Relaxed crystal structures

Y2Sc3Pt2 (C2/c), relaxed in r2SCAN:
{"group": "C2/c", "cell": {"a": 15.45, "b": 6.461, "c": 6.707, "beta": 95.88}, "sites": [["Sc", "8f", 0.0853, 0.1218, 0.425], ["Y", "8f", 0.2217, 0.5559, 0.3038], ["Sc", "4e", 0, 0.5522, 0.25], ["Pt", "8f", 0.1012, 0.2705, 0.0593]]}

Sc5Pt2 (C2/c), relaxed in PBE:
{"group": "C2/c", "cell": {"a": 15.06, "b": 6.237, "c": 6.584, "beta": 96}, "sites": [["Sc", "8f", 0.0932, 0.1305, 0.4344], ["Sc", "8f", 0.2235, 0.5582, 0.3071], ["Sc", "4e", 0, 0.5558, 0.25], ["Pt", "8f", 0.1109, 0.2793, 0.0616]]}
